Relaxed structures from a DFT study of SiMe3Cl adsorbed on Si(100)-(2×1), with one F on each dimer atom

They can include metastable forms and reference structures, such as a clean host or a free molecule. Learned potentials proposed many of the starting structures, and made any amorphous part.

A slab (C3ClF8H25Si57), relaxed in r2SCAN+rVV10 with the first 32 atoms held:
94
Lattice="10.8715 0 0 0 10.8715 0 0 0 31" pbc="T T F"
H 0.805 0.805 5.004
H 6.24 0.804 5
H 1.912 1.912 5.004
H 7.35 1.914 5
H 3.523 3.523 5.004
H 8.957 3.522 5
H 4.63 4.63 5.004
H 10.068 4.632 5
H 0.804 6.24 5
H 6.241 6.241 5.004
H 7.348 7.348 5.004
H 1.914 7.35 5
H 3.522 8.957 5
H 8.959 8.959 5.004
H 4.632 10.068 5
H 10.066 10.066 5.004
Si 0 0 5.927
Si 5.436 0 5.927
Si 2.718 2.718 5.927
Si 8.154 2.718 5.927
Si 0 5.436 5.927
Si 5.436 5.436 5.927
Si 2.718 8.154 5.927
Si 8.154 8.154 5.927
Si 4.077 1.359 7.286
Si 9.513 1.359 7.286
Si 1.359 4.077 7.286
Si 6.795 4.077 7.286
Si 4.077 6.795 7.286
Si 9.513 6.795 7.286
Si 1.359 9.513 7.286
Si 6.795 9.513 7.286
Si 8.136 0.017 8.642
Si 5.452 2.701 8.642
Si 10.854 2.743 8.643
Si 8.178 5.418 8.643
Si 2.694 5.455 8.645
Si 0.019 8.13 8.645
Si 5.418 8.171 8.64
Si 2.735 10.854 8.641
Si 1.361 1.365 9.93
Si 4.069 4.074 9.933
Si 6.8 6.796 9.93
Si 9.51 9.505 9.933
Si 6.799 1.363 10.059
Si 9.531 4.096 10.074
Si 1.347 6.782 10.078
Si 4.069 9.505 10.059
Si 0 0 11.247
Si 5.436 5.436 11.246
Si 2.705 2.726 11.272
Si 8.162 8.141 11.272
Si 8.167 2.732 11.437
Si 5.432 10.868 11.432
Si 0.004 5.44 11.514
Si 2.708 8.143 11.452
Si 9.574 1.321 12.703
Si 4.028 1.399 12.704
Si 6.757 4.138 12.703
Si 4.125 6.733 12.716
Si 6.835 9.464 12.704
Si 1.297 9.561 12.716
Si 1.426 4.018 12.791
Si 9.453 6.862 12.791
Si 2.232 0.479 13.911
Si 0.515 2.174 13.941
Si 4.976 3.187 13.892
Si 3.29 4.899 13.935
Si 7.609 5.951 13.941
Si 5.915 7.668 13.911
Si 10.335 8.725 13.934
Si 8.623 10.411 13.892
F 2.62 0.084 15.418
F 5.362 2.801 15.401
Cl 0.109 5.544 15.393
F 5.52 8.056 15.418
F 8.236 10.798 15.401
F 0.125 2.411 15.48
F 3.116 5.237 15.498
F 7.847 5.561 15.48
F 10.671 8.551 15.497
H 2.643 6.834 17.286
H 1.387 8.083 17.293
Si 0.393 5.826 17.483
H 1.859 3.852 17.658
C 1.689 7.129 17.723
H 9.283 7.282 17.663
H 0.173 3.408 17.943
H 8.849 5.592 17.943
C 0.928 4.172 18.129
C 9.608 6.351 18.131
H 1.841 7.276 18.797
H 1.098 4.233 19.207
H 9.668 6.519 19.21

A slab (C3ClF8H25Si57), relaxed in r2SCAN+rVV10 with the first 32 atoms held:
94
Lattice="10.8715 0 0 0 10.8715 0 0 0 31" pbc="T T F"
H 0.805 0.805 5.004
H 6.24 0.804 5
H 1.912 1.912 5.004
H 7.35 1.914 5
H 3.523 3.523 5.004
H 8.957 3.522 5
H 4.63 4.63 5.004
H 10.068 4.632 5
H 0.804 6.24 5
H 6.241 6.241 5.004
H 7.348 7.348 5.004
H 1.914 7.35 5
H 3.522 8.957 5
H 8.959 8.959 5.004
H 4.632 10.068 5
H 10.066 10.066 5.004
Si 0 0 5.927
Si 5.436 0 5.927
Si 2.718 2.718 5.927
Si 8.154 2.718 5.927
Si 0 5.436 5.927
Si 5.436 5.436 5.927
Si 2.718 8.154 5.927
Si 8.154 8.154 5.927
Si 4.077 1.359 7.286
Si 9.513 1.359 7.286
Si 1.359 4.077 7.286
Si 6.795 4.077 7.286
Si 4.077 6.795 7.286
Si 9.513 6.795 7.286
Si 1.359 9.513 7.286
Si 6.795 9.513 7.286
Si 8.137 0.018 8.642
Si 5.453 2.702 8.642
Si 10.855 2.736 8.64
Si 8.172 5.419 8.64
Si 2.699 5.46 8.645
Si 0.024 8.135 8.645
Si 5.412 8.172 8.643
Si 2.736 10.847 8.643
Si 1.358 1.353 9.929
Si 4.08 4.085 9.933
Si 6.789 6.793 9.93
Si 9.52 9.516 9.933
Si 6.791 1.355 10.059
Si 9.521 4.086 10.058
Si 1.372 6.808 10.078
Si 4.058 9.494 10.074
Si 2.718 2.717 11.246
Si 8.154 8.153 11.246
Si 5.428 5.449 11.272
Si 0.013 10.864 11.272
Si 8.158 2.723 11.431
Si 5.422 10.858 11.437
Si 0.011 5.447 11.452
Si 2.715 8.15 11.514
Si 9.562 1.32 12.704
Si 4.016 1.396 12.703
Si 1.421 4.028 12.715
Si 6.756 4.126 12.704
Si 9.465 6.857 12.717
Si 6.832 9.452 12.702
Si 4.136 6.728 12.791
Si 1.292 9.572 12.79
Si 2.203 0.544 13.942
Si 0.487 2.239 13.911
Si 4.968 3.178 13.891
Si 3.255 4.863 13.933
Si 7.675 5.923 13.911
Si 5.98 7.639 13.941
Si 10.299 8.692 13.934
Si 8.613 10.404 13.891
F 0.099 2.635 15.418
F 5.354 2.792 15.401
F 8.069 5.535 15.419
Cl 2.605 8.038 15.391
F 8.226 10.791 15.4
F 2.593 0.303 15.48
F 2.917 5.032 15.497
F 5.741 8.032 15.479
F 10.472 8.359 15.498
H 1.283 5.5 17.253
H 0.054 6.776 17.289
Si 2.329 7.731 17.479
H 4.276 6.228 17.634
C 1.007 6.451 17.707
H 0.9 9.727 17.69
H 4.752 7.904 17.93
H 2.597 10.138 17.962
C 3.975 7.161 18.113
C 1.83 9.386 18.148
H 0.864 6.283 18.779
H 3.915 6.983 19.191
H 1.67 9.317 19.228

A slab (C3ClF8H25Si57), relaxed in r2SCAN+rVV10 with the first 32 atoms held:
94
Lattice="10.8715 0 0 0 10.8715 0 0 0 31" pbc="T T F"
H 0.805 0.805 5.004
H 6.24 0.804 5
H 1.912 1.912 5.004
H 7.35 1.914 5
H 3.523 3.523 5.004
H 8.957 3.522 5
H 4.63 4.63 5.004
H 10.068 4.632 5
H 0.804 6.24 5
H 6.241 6.241 5.004
H 7.348 7.348 5.004
H 1.914 7.35 5
H 3.522 8.957 5
H 8.959 8.959 5.004
H 4.632 10.068 5
H 10.066 10.066 5.004
Si 0 0 5.927
Si 5.436 0 5.927
Si 2.718 2.718 5.927
Si 8.154 2.718 5.927
Si 0 5.436 5.927
Si 5.436 5.436 5.927
Si 2.718 8.154 5.927
Si 8.154 8.154 5.927
Si 4.077 1.359 7.286
Si 9.513 1.359 7.286
Si 1.359 4.077 7.286
Si 6.795 4.077 7.286
Si 4.077 6.795 7.286
Si 9.513 6.795 7.286
Si 1.359 9.513 7.286
Si 6.795 9.513 7.286
Si 8.137 0.018 8.642
Si 5.453 2.702 8.642
Si 10.855 2.736 8.641
Si 8.172 5.419 8.641
Si 2.699 5.46 8.645
Si 0.024 8.135 8.645
Si 5.411 8.172 8.643
Si 2.736 10.847 8.643
Si 1.357 1.353 9.93
Si 4.08 4.085 9.933
Si 6.789 6.793 9.93
Si 9.52 9.516 9.933
Si 6.791 1.355 10.059
Si 9.521 4.085 10.059
Si 1.372 6.808 10.078
Si 4.058 9.494 10.074
Si 2.718 2.719 11.246
Si 8.153 8.154 11.246
Si 5.428 5.449 11.272
Si 0.013 10.863 11.273
Si 8.158 2.723 11.431
Si 5.423 10.858 11.437
Si 0.011 5.447 11.452
Si 2.714 8.15 11.514
Si 9.562 1.32 12.704
Si 4.016 1.397 12.702
Si 1.422 4.029 12.717
Si 6.755 4.126 12.704
Si 9.464 6.857 12.715
Si 6.832 9.452 12.703
Si 4.136 6.728 12.791
Si 1.292 9.572 12.792
Si 2.204 0.545 13.941
Si 0.487 2.239 13.911
Si 4.968 3.178 13.891
Si 3.256 4.864 13.935
Si 7.675 5.922 13.911
Si 5.98 7.639 13.942
Si 10.299 8.691 13.934
Si 8.614 10.404 13.891
F 0.099 2.633 15.419
F 5.354 2.791 15.401
F 8.07 5.534 15.418
Cl 2.606 8.046 15.396
F 8.227 10.79 15.401
F 2.596 0.308 15.479
F 2.921 5.037 15.499
F 5.741 8.028 15.48
F 10.469 8.352 15.498
H 1.349 5.501 17.306
H 0.076 6.733 17.274
Si 2.31 7.773 17.485
H 0.814 9.725 17.645
H 4.306 6.342 17.69
C 1.029 6.455 17.724
H 2.492 10.196 17.934
H 4.721 8.038 17.958
C 3.968 7.272 18.148
C 1.748 9.422 18.12
H 0.867 6.316 18.797
H 3.903 7.114 19.228
H 1.574 9.363 19.198
